Relaxed structures: Ia-3 La2O3(110) on Pm-3m PbTiO3(110)

1 cell of La2O3(110) on 4 of PbTiO3(110), with [1-11] along [1-12]; the film is strained by −1.9% and −1.9% in the plane and +2.1% along its normal. The learned potential PET-MAD placed the film on the substrate, for up to three pairs of terminations. DFT then relaxed up to 6 Å on each side of the interface, with the rest of the substrate held and the rest of the film rigid, and the same atoms of each slab alone.

The strained slab of Ia-3 La2O3(110) alone (40 La and 60 O atoms), relaxed in r2SCAN+rVV10:
100
Lattice="7.8592 5.5573 0 -7.8592 5.5573 0 0 0 32" pbc="T T F"
La 2.009 2.502 6.662
O -0.184 6.376 6.742
O 3.944 3.757 6.82
O 3.566 7.091 6.765
La -2.191 2.249 6.92
La -2.194 7.698 6.87
O -0.047 1.469 6.978
O -4.372 6.478 7.061
La 1.449 8.014 7.105
O -0.584 9.247 7.192
O -2.17 3.879 8.499
La 3.531 5.291 8.494
O 1.61 3.675 8.599
La -0.232 5.29 8.82
O 5.564 6.509 8.835
O 1.882 9.675 8.776
La -0.173 10.879 8.761
La -3.989 5.323 9.105
O 1.658 6.729 9.092
O -2.062 6.887 9.064
La -1.976 2.516 10.659
O 3.824 4.261 10.716
O -0.412 9.352 10.736
O 0.073 1.201 10.8
La 1.752 2.879 10.887
La 1.727 8.371 10.884
O -3.959 3.763 11.047
O -0.347 4.204 11.027
O -4.454 6.746 10.989
La -2.388 8.11 11.119
O 1.782 6.728 12.625
La 7.452 5.341 12.677
O 5.522 6.911 12.706
La -4.149 5.307 12.926
La 3.709 5.309 12.924
O -2.051 6.46 12.853
O 1.606 9.719 13.001
O 1.899 3.708 13.141
La -0.031 5.281 13.176
O -2.227 9.451 13.223
La 1.935 8.093 14.723
O -0.113 0.85 14.836
O -4.344 6.837 14.818
O -3.857 3.877 14.879
La -2.187 2.194 14.97
La -2.194 7.81 14.972
O -0.516 3.883 15.066
O 3.604 6.402 15.11
O -0.03 6.845 15.121
La 1.552 2.534 15.222
O -2.145 9.451 16.719
La -4.335 5.269 16.771
O 1.593 9.263 16.803
O 1.881 4.164 16.947
La -0.218 5.319 17.019
La -0.219 10.868 17.018
O -2.325 6.46 17.093
O 5.83 6.911 17.233
La 3.898 5.348 17.267
O -6.152 6.727 17.314
La -1.992 8.091 18.816
O -0.414 3.784 18.91
O -4.044 4.212 18.928
O 0.074 6.741 18.973
La 1.748 2.813 19.062
La 1.746 8.424 19.069
O 3.903 3.779 19.216
O 3.419 6.738 19.158
O -0.33 9.777 19.204
La -2.374 2.526 19.313
O -6.098 6.709 20.787
La -0.417 5.349 20.858
O -2.34 6.91 20.869
O 5.813 6.454 21.047
O 1.601 4.174 21.149
La -4.141 5.301 21.094
La 3.696 5.329 21.088
O 1.898 9.26 21.336
La -0.026 10.831 21.318
O -2.225 3.877 21.394
La 1.933 2.568 22.876
O 3.975 3.893 23.004
O -0.103 6.448 23.001
O 3.501 6.814 23.029
La -2.167 7.823 23.12
La -2.217 2.254 23.202
O -0.03 1.265 23.317
O -4.211 6.418 23.261
O -0.474 9.507 23.334
La 1.609 8.165 23.531
O -2.265 4.019 24.727
O 1.513 3.755 24.807
La 3.44 5.282 24.871
O -5.952 4.455 25.087
La -0.197 5.361 25.058
O 5.567 6.168 25.141
La -0.212 10.96 25.068
La -3.864 5.45 25.303
O 1.684 6.663 25.325
O -2.077 6.925 25.272

The interface (40 La, 144 O, 28 Pb and 28 Ti atoms), relaxed in r2SCAN+rVV10:
240
Lattice="7.8592 5.5573 0 -7.8592 5.5573 0 0 0 53.76" pbc="T T F"
O -1.952 3.833 6.857
O 1.977 3.834 6.857
O -1.952 9.391 6.857
O 1.977 9.391 6.857
Pb -3.912 4.952 7.315
Pb 0.018 4.952 7.315
Pb 3.948 4.952 7.315
Pb 0.018 10.509 7.315
O -3.921 2.857 8.311
O 0.009 2.857 8.311
O 3.939 2.857 8.311
O 0.009 8.415 8.311
Ti -1.95 2.837 8.491
Ti 1.98 2.837 8.491
Ti -1.95 8.394 8.491
Ti 1.98 8.394 8.491
O -5.886 6.783 9.467
O -1.956 6.783 9.467
O 1.974 6.783 9.467
O 5.903 6.783 9.467
O -1.967 4.083 9.763
O 1.962 4.083 9.763
O -1.967 9.64 9.763
O 1.962 9.64 9.763
Ti -5.807 5.706 10.966
Ti -1.877 5.706 10.966
Ti 2.053 5.706 10.966
Ti 5.982 5.706 10.966
O -3.937 5.512 11.106
O -0.008 5.512 11.106
O 3.922 5.512 11.106
O -0.008 11.069 11.106
Pb -3.885 3.034 11.183
Pb 0.044 3.034 11.183
Pb 3.974 3.034 11.183
Pb 0.045 8.591 11.183
O -1.965 1.389 12.425
O 1.965 1.389 12.425
O -5.894 4.168 12.425
O -1.965 4.168 12.425
O 1.965 4.168 12.425
O 5.894 4.168 12.425
O -1.965 6.947 12.425
O 1.965 6.947 12.425
Pb 0 0 13.815
O -3.93 2.779 13.815
Ti -1.965 2.779 13.815
O 0 2.779 13.815
Ti 1.965 2.779 13.815
O 3.93 2.779 13.815
Pb -3.93 5.557 13.815
Pb 0 5.557 13.815
Pb 3.93 5.557 13.815
Ti -1.965 8.336 13.815
O 0 8.336 13.815
Ti 1.965 8.336 13.815
O -1.965 1.389 15.204
O 1.965 1.389 15.204
O -5.894 4.168 15.204
O -1.965 4.168 15.204
O 1.965 4.168 15.204
O 5.894 4.168 15.204
O -1.965 6.947 15.204
O 1.965 6.947 15.204
O 0 0 16.593
Pb -3.93 2.779 16.593
Pb 0 2.779 16.593
Pb 3.93 2.779 16.593
Ti -5.894 5.557 16.593
O -3.93 5.557 16.593
Ti -1.965 5.557 16.593
O 0 5.557 16.593
Ti 1.965 5.557 16.593
O 3.93 5.557 16.593
Ti 5.894 5.557 16.593
Pb 0 8.336 16.593
O -1.965 1.389 17.983
O 1.965 1.389 17.983
O -5.894 4.168 17.983
O -1.965 4.168 17.983
O 1.965 4.168 17.983
O 5.894 4.168 17.983
O -1.965 6.947 17.983
O 1.965 6.947 17.983
Pb 0 0 19.372
O -3.93 2.779 19.372
Ti -1.965 2.779 19.372
O 0 2.779 19.372
Ti 1.965 2.779 19.372
O 3.93 2.779 19.372
Pb -3.93 5.557 19.372
Pb 0 5.557 19.372
Pb 3.93 5.557 19.372
Ti -1.965 8.336 19.372
O 0 8.336 19.372
Ti 1.965 8.336 19.372
O -5.834 4.139 20.746
O 5.888 6.899 20.749
O -1.973 4.09 20.756
O 2.071 4.111 20.767
O -5.835 6.917 20.759
O -1.971 6.926 20.751
O 2.009 6.949 20.788
O -2.004 9.651 20.833
Pb 3.934 2.942 21.915
Pb -4.032 2.941 21.982
O 0.033 5.506 22.013
Pb -0.099 8.306 22.01
O 0.025 11.012 21.971
Pb -0.107 3.01 22.063
Ti -5.999 5.608 22.117
O -3.926 5.477 22.158
O 4 5.522 22.214
Ti 5.834 5.677 22.171
Ti -2.071 5.633 22.323
Ti 1.887 5.619 22.302
O -1.849 4.085 23.483
O -1.933 6.982 23.527
O 1.821 9.656 23.467
O 1.753 1.246 23.63
O -1.598 1.409 23.552
O 1.921 4.092 23.57
O 1.898 6.86 23.611
O -1.793 9.819 23.667
Ti 2.296 2.667 24.643
Ti 1.779 8.42 24.729
Ti -2.286 2.808 24.794
O 3.85 8.138 24.791
Ti -1.892 8.47 24.835
O -3.813 8.118 25.04
Pb -0.156 0.136 25.051
O -0.05 8.136 25.088
O -1.849 1.404 26.146
O 1.292 2.587 26.139
Pb 4.193 5.562 26.076
O -2.037 4.108 26.227
O 2.085 9.295 26.326
Pb 0.039 5.075 26.449
O -2.046 9.479 26.452
Pb -4.033 5.305 26.591
O -0.003 6.722 28.084
La -2.129 2.569 28.209
O 3.832 6.458 28.158
O -0.101 3.824 28.445
O -3.82 7.108 28.394
La 1.92 8.2 28.402
La 1.977 2.572 28.487
O -3.891 4.061 28.616
La -1.73 8.294 28.593
O 0.232 9.572 28.993
La 0.181 5.431 30.2
O -1.864 1.562 30.329
O 2.242 4.03 30.308
O -6.111 6.673 30.267
La -3.915 5.699 30.419
La 3.929 5.72 30.45
O 5.575 4.052 30.567
O -1.783 6.665 30.59
O 1.875 7.052 30.594
La -0.21 10.93 30.754
O -3.898 4.03 32.174
La 1.763 2.667 32.264
O -0.158 4.234 32.284
La -1.973 2.622 32.518
La -1.977 8.163 32.498
O 0.125 9.306 32.48
O -4.088 7.012 32.561
O 4.085 6.563 32.722
La 2.154 8.134 32.747
O -0.016 1.228 32.84
La -3.748 5.389 34.304
O 2.058 3.712 34.416
O 5.689 4.139 34.398
O -1.682 6.739 34.462
La -0.01 5.056 34.557
O 1.662 6.743 34.647
La -0.009 10.667 34.551
O -2.086 3.703 34.692
O -5.713 4.144 34.704
La 3.729 5.397 34.801
O 0.026 1.195 36.299
O -4.094 6.569 36.38
La -2.164 8.139 36.352
O 4.052 7.02 36.528
La 1.953 2.614 36.598
La 1.954 8.173 36.6
O -0.151 9.319 36.675
O 0.142 4.215 36.815
La -1.788 2.642 36.851
O 3.876 4.029 36.898
La 0.178 10.945 38.397
O 1.759 6.643 38.492
O -1.87 7.074 38.51
O -5.613 4.046 38.553
La -3.944 5.729 38.644
La 3.909 5.67 38.646
O -2.273 4.04 38.741
O 1.848 1.522 38.784
O 6.073 6.636 38.795
La -0.204 5.389 38.897
O 3.958 4.029 40.393
La 1.768 8.212 40.445
O -0.164 9.775 40.477
O 0.124 3.759 40.621
La -1.975 2.604 40.693
La -1.975 8.17 40.692
O 3.778 7.021 40.768
La 2.141 2.575 40.942
O -3.785 6.57 40.908
O -0.049 6.753 40.989
La 4.111 5.365 42.486
O -2.165 4.157 42.562
O 6.185 6.728 42.617
O 2.081 9.291 42.576
La 0.005 5.117 42.719
La -0.019 10.614 42.723
O -6.193 6.724 42.803
O 2.146 4.125 42.885
La -4.135 5.407 42.937
O -2.091 9.22 42.892
La -2.128 2.594 44.502
O 3.798 6.585 44.526
O 0.069 6.745 44.503
La 1.906 2.602 44.839
O -0.151 3.815 44.828
O -3.837 6.96 44.767
La 1.962 8.184 44.763
O 0.123 9.794 44.992
O -3.956 4.041 45.115
La -1.81 8.184 45.094
O 2.309 4.202 46.425
O -1.75 1.459 46.526
La 0.281 5.469 46.494
O -6.075 6.434 46.635
La -3.932 5.65 46.7
La 3.922 5.758 46.701
O 5.653 4.139 46.773
O -1.843 6.369 46.837
O 1.916 7.119 46.84
La 7.588 5.413 46.943

The strained slab of Ia-3 La2O3(110) alone (40 La and 60 O atoms), relaxed in r2SCAN+rVV10:
100
Lattice="7.8592 5.5573 0 -7.8592 5.5573 0 0 0 32" pbc="T T F"
O 0.059 6.809 6.623
La -2.267 2.481 6.68
O 3.808 6.556 6.675
La 1.941 2.539 6.929
O -0.19 3.476 6.945
O -3.834 7.301 6.855
La 1.936 8.107 6.908
La -1.704 8.176 7.098
O 0.211 9.683 7.176
O -3.864 3.876 7.269
La 0.141 5.324 8.454
O -1.914 1.499 8.709
O 2.208 3.979 8.668
O -6.107 6.655 8.666
La -3.925 5.682 8.775
La 3.904 5.67 8.843
O -1.772 6.654 8.945
O 5.613 4.022 8.978
O 1.843 7.034 8.974
La -0.213 10.907 9.101
O -3.913 4.035 10.588
La 1.743 2.646 10.661
O -0.17 4.22 10.658
O 0.13 9.304 10.836
La -1.99 2.622 10.886
O -4.087 7.016 10.944
La -1.968 8.137 10.898
O 4.067 6.556 11.106
La 2.151 8.12 11.131
O -0.04 1.207 11.202
La -3.756 5.376 12.685
O 2.05 3.698 12.798
O 5.681 4.126 12.78
O -1.69 6.726 12.843
La -0.019 5.043 12.938
La -0.017 10.654 12.932
O 1.654 6.729 13.028
O -2.094 3.69 13.073
O -5.721 4.13 13.085
La 3.721 5.384 13.182
O 0.018 1.182 14.681
La -2.172 8.126 14.733
O -4.102 6.556 14.762
O 4.044 7.006 14.909
La 1.945 2.6 14.979
La 1.946 8.16 14.982
O -0.159 9.306 15.056
La -1.796 2.628 15.232
O 0.134 4.202 15.197
O 3.868 4.016 15.279
La 0.17 10.932 16.778
O -5.621 4.033 16.935
O 1.751 6.63 16.874
O -1.877 7.06 16.891
La -3.952 5.716 17.026
La 3.901 5.657 17.027
O -2.281 4.027 17.122
O 1.84 1.508 17.166
O 6.065 6.622 17.177
La -0.212 5.376 17.278
O 3.95 4.016 18.775
La 1.76 8.198 18.827
O -0.172 9.761 18.858
O 0.116 3.745 19.002
La -1.983 2.591 19.074
O 3.77 7.007 19.149
La -1.983 8.156 19.074
La 2.133 2.562 19.323
O -3.793 6.556 19.289
O -0.058 6.74 19.37
O -2.173 4.144 20.944
La 4.103 5.352 20.867
O 6.177 6.715 20.999
O 2.073 9.278 20.957
La -0.003 5.103 21.1
La -0.027 10.601 21.104
O -6.201 6.711 21.184
O 2.138 4.112 21.266
La -4.143 5.394 21.318
O -2.099 9.207 21.273
La -2.136 2.58 22.883
O 3.79 6.572 22.908
O 0.061 6.731 22.884
O -3.845 6.947 23.148
La 1.954 8.17 23.144
La 1.898 2.589 23.22
O -0.159 3.802 23.209
O 0.115 9.78 23.373
O -3.964 4.027 23.496
La -1.818 8.171 23.475
O 2.301 4.188 24.806
O -1.758 1.445 24.907
La 0.273 5.455 24.875
O -6.083 6.421 25.017
La -3.94 5.637 25.081
La 3.914 5.745 25.082
O 5.645 4.126 25.154
O -1.851 6.355 25.219
O 1.908 7.105 25.221
La 7.58 5.4 25.324
